Relaxed surfaces of La (P6/mmm)

Miller indices refer to the conventional cell with roughly a = 5.9 Å, c = 3.6 Å. A slab's termination, or an adsorbate's site, needn't be the most stable one. Unless it was free, the lattice is the bulk crystal's, which may come from another functional.

A (11-20) slab (La15), relaxed in r2SCAN+rVV10:
15
Lattice="3.5784 0 0 0 10.2523 0 0 0 27.4783" pbc="T T F"
La 0 0 7.744
La 1.789 3.181 7.927
La 1.789 7.071 7.927
La 1.789 1.712 10.707
La 0 5.126 10.702
La 1.789 8.541 10.707
La 0 0 13.739
La 1.789 3.345 13.739
La 1.789 6.907 13.739
La 1.789 1.712 16.771
La 0 5.126 16.776
La 1.789 8.541 16.771
La 1.789 3.181 19.551
La 1.789 7.071 19.551
La 0 0 19.734

A (10-11) slab (La15), relaxed in r2SCAN+rVV10:
15
Lattice="5.9192 0 0 2.9596 6.2516 0 0 0 28.3549" pbc="T T F"
La 5.919 1.911 7.929
La 2.96 4.259 8.411
La 2.96 0.206 8.777
La 5.919 3.661 10.694
La 2.96 6.058 11.248
La 2.96 2.354 11.637
La 5.919 5.899 13.706
La 5.919 2.048 14.177
La 2.96 4.449 14.649
La 2.96 1.743 16.717
La 5.919 4.29 17.107
La 5.919 0.435 17.661
La 2.96 3.89 19.578
La 5.919 6.089 19.944
La 5.919 2.186 20.426

A (20-21) slab (La24), relaxed in r2SCAN+rVV10:
24
Lattice="5.9192 0 0 2.9596 8.8033 0 0 0 30.9205" pbc="T T F"
La 5.919 8.785 7.96
La 5.919 3.068 8.293
La 2.96 5.846 8.25
La 2.96 2.271 10.031
La 2.96 8.775 10.289
La 5.919 6.334 10.445
La 2.96 5.411 11.923
La 5.919 2.904 12.253
La 2.96 0.361 12.693
La 2.96 8.261 14.089
La 5.919 5.791 14.437
La 2.96 3.394 14.723
La 5.919 2.349 16.198
La 5.919 8.755 16.484
La 2.96 6.285 16.832
La 5.919 5.382 18.227
La 2.96 2.838 18.667
La 5.919 0.332 18.998
La 5.919 8.212 20.475
La 2.96 5.771 20.632
La 5.919 3.472 20.89
La 2.96 2.674 22.628
La 2.96 8.7 22.67
La 5.919 5.761 22.96

A (21-30) slab (La24), relaxed in r2SCAN+rVV10:
24
Lattice="3.5784 0 0 0 15.6606 0 0 0 30.4942" pbc="T T F"
La 1.789 3.252 8.171
La 0 0.062 8.382
La 1.789 12.561 9.195
La 1.789 8.677 9.664
La 0 5.621 10.403
La 1.789 2.218 11.056
La 1.789 14.488 11.61
La 0 11.102 12.172
La 1.789 7.838 12.961
La 1.789 4.403 13.629
La 0 1.075 14.343
La 1.789 13.459 14.987
La 1.789 10.032 15.507
La 0 6.756 16.151
La 1.789 3.427 16.865
La 1.789 15.653 17.534
La 0 12.389 18.322
La 1.789 9.003 18.885
La 1.789 5.613 19.439
La 0 2.209 20.091
La 1.789 14.814 20.83
La 1.789 10.93 21.299
La 0 7.768 22.112
La 1.789 4.578 22.324

A (11-22) slab (La60), relaxed in r2SCAN+rVV10:
60
Lattice="6.9167 0 0 0 20.5046 0 0 0 30.9515" pbc="T T F"
La 0.412 0 8.044
La 3.747 1.721 7.983
La 3.747 18.783 7.983
La 0.932 3.441 9.261
La 0.932 17.063 9.261
La 4.461 5.106 9.483
La 4.461 15.399 9.483
La 1.299 7.171 9.66
La 1.299 13.333 9.66
La 5.365 1.702 10.81
La 5.05 8.489 10.846
La 5.05 12.016 10.846
La 5.365 18.803 10.81
La 1.817 0 10.877
La 1.762 10.252 11.036
La 6.192 5.053 12.34
La 6.192 15.452 12.34
La 2.86 3.172 12.393
La 2.709 6.454 12.365
La 2.709 14.05 12.365
La 2.86 17.332 12.393
La 0.254 8.513 13.776
La 0.254 11.992 13.776
La 3.908 0 13.984
La 0.315 1.753 14.031
La 3.57 10.252 13.959
La 0.315 18.752 14.031
La 4.628 3.647 15.476
La 1.17 5.225 15.476
La 4.628 7.009 15.476
La 4.628 13.496 15.476
La 1.17 15.279 15.476
La 4.628 16.857 15.476
La 2.025 1.753 16.921
La 2.025 18.752 16.921
La 5.349 0 16.967
La 5.687 10.252 16.993
La 2.086 8.513 17.175
La 2.086 11.992 17.175
La 6.396 3.172 18.558
La 3.064 5.053 18.611
La 6.547 6.454 18.586
La 6.547 14.05 18.586
La 3.064 15.452 18.611
La 6.396 17.332 18.558
La 0.578 10.252 19.915
La 0.523 0 20.074
La 3.892 1.702 20.141
La 4.206 8.489 20.105
La 4.206 12.016 20.105
La 3.892 18.803 20.141
La 1.04 7.171 21.291
La 1.04 13.333 21.291
La 4.795 5.106 21.469
La 4.795 15.399 21.469
La 1.407 3.441 21.691
La 1.407 17.063 21.691
La 1.928 0 22.907
La 5.509 1.721 22.969
La 5.509 18.783 22.969

A (11-22) slab (La84), relaxed in r2SCAN+rVV10:
84
Lattice="6.9167 0 0 0 20.5046 0 0 0 37.0761" pbc="T T F"
La 3.744 1.713 7.996
La 3.744 18.792 7.996
La 0.418 0 8.055
La 0.938 3.432 9.275
La 0.938 17.073 9.275
La 4.462 5.093 9.486
La 4.462 15.412 9.486
La 1.284 7.15 9.659
La 1.284 13.355 9.659
La 5.381 1.702 10.822
La 5.029 8.483 10.828
La 5.029 12.021 10.828
La 5.381 18.802 10.822
La 1.833 0 10.904
La 1.72 10.252 11.033
La 6.17 5.068 12.34
La 6.17 15.436 12.34
La 2.883 3.18 12.395
La 2.671 6.471 12.358
La 2.671 14.034 12.358
La 2.883 17.325 12.395
La 0.24 8.511 13.778
La 0.24 11.993 13.778
La 3.58 10.252 13.927
La 3.93 0 13.992
La 0.335 1.768 14.041
La 0.335 18.737 14.041
La 4.645 6.973 15.444
La 4.645 13.531 15.444
La 4.636 3.586 15.468
La 1.203 5.209 15.523
La 1.203 15.295 15.523
La 4.636 16.919 15.468
La 2.109 1.7 16.937
La 5.68 10.252 16.931
La 2.109 18.805 16.937
La 5.482 0 17.02
La 2.099 8.558 17.108
La 2.099 11.946 17.108
La 6.48 3.276 18.538
La 3.021 5.065 18.538
La 6.48 6.701 18.538
La 6.48 13.804 18.538
La 3.021 15.439 18.538
La 6.48 17.229 18.538
La 3.944 8.558 19.968
La 3.944 11.946 19.968
La 0.56 0 20.056
La 3.933 1.7 20.139
La 0.363 10.252 20.145
La 3.933 18.805 20.139
La 1.406 3.586 21.608
La 4.839 5.209 21.553
La 1.397 6.973 21.632
La 1.397 13.531 21.632
La 4.839 15.295 21.553
La 1.406 16.919 21.608
La 5.708 1.768 23.035
La 5.708 18.737 23.035
La 2.112 0 23.084
La 2.462 10.252 23.149
La 5.802 8.511 23.298
La 5.802 11.993 23.298
La 3.159 3.18 24.681
La 6.789 5.068 24.736
La 3.371 6.471 24.718
La 3.371 14.034 24.718
La 6.789 15.436 24.736
La 3.159 17.325 24.681
La 4.322 10.252 26.043
La 4.209 0 26.172
La 1.014 8.483 26.248
La 1.014 12.021 26.248
La 0.662 1.702 26.254
La 0.662 18.802 26.254
La 4.759 7.15 27.417
La 4.759 13.355 27.417
La 1.581 5.093 27.59
La 1.581 15.412 27.59
La 5.104 3.432 27.802
La 5.104 17.073 27.802
La 5.625 0 29.021
La 2.298 1.713 29.08
La 2.298 18.792 29.08

A (21-30) slab (La48), relaxed in r2SCAN+rVV10:
48
Lattice="3.5784 0 0 0 31.3212 0 0 0 31.14" pbc="T T F"
La 0 0.336 8.108
La 1.789 28.395 8.404
La 1.789 24.541 9.174
La 1.789 8.519 9.266
La 1.789 12.038 9.301
La 0 21.281 9.585
La 0 5.369 9.715
La 1.789 18.194 10.313
La 1.789 2.243 10.649
La 1.789 30.175 10.946
La 1.789 14.672 11.092
La 0 26.851 11.554
La 0 11.052 11.948
La 1.789 23.536 12.15
La 1.789 7.773 12.263
La 1.789 20.179 12.806
La 1.789 4.518 12.997
La 0 16.788 13.584
La 0 1.109 13.747
La 1.789 13.395 14.177
La 1.789 29.145 14.255
La 1.789 25.692 14.875
La 1.789 9.936 15.137
La 0 22.393 15.491
La 0 6.691 15.648
La 1.789 19.148 16.003
La 1.789 3.392 16.265
La 1.789 31.26 16.885
La 1.789 15.689 16.963
La 0 27.975 17.393
La 0 12.296 17.556
La 1.789 24.566 18.143
La 1.789 8.905 18.334
La 1.789 21.311 18.877
La 1.789 5.548 18.99
La 0 18.032 19.192
La 0 2.233 19.586
La 1.789 14.412 20.048
La 1.789 30.23 20.194
La 1.789 26.841 20.491
La 1.789 10.89 20.827
La 0 23.715 21.425
La 0 7.803 21.555
La 1.789 17.046 21.839
La 1.789 20.565 21.874
La 1.789 4.543 21.966
La 1.789 0.689 22.736
La 0 28.748 23.032

A (21-31) slab (La27), relaxed in r2SCAN+rVV10 with the first 9 atoms held:
27
Lattice="6.9167 0 0 1.1699 9.2135 0 0 0 29.8382" pbc="T T F"
La 4.628 8.263 12.931
La 1.851 2.545 13.215
La 7.161 6.04 13.499
La 5.31 1.594 14.635
La 3.703 5.089 14.919
La 2.096 8.584 15.203
La 7.161 4.138 16.339
La 5.554 7.634 16.623
La 2.777 1.915 16.907
La 4.54 4.119 8.281
La 5.657 0.742 8.362
La 2.939 7.703 8.65
La 0.942 3.459 8.988
La 6.31 6.679 9.974
La 2.877 1.065 10.094
La 2.888 5.514 11.269
La 5.509 3.3 11.6
La 8.053 9.043 11.654
La 6.269 1.135 18.184
La 1.897 6.878 18.239
La 4.518 4.664 18.569
La 4.528 9.113 19.744
La 1.096 3.5 19.864
La 6.463 6.719 20.851
La 4.466 2.475 21.188
La 0.578 0.223 21.477
La 2.865 6.059 21.557
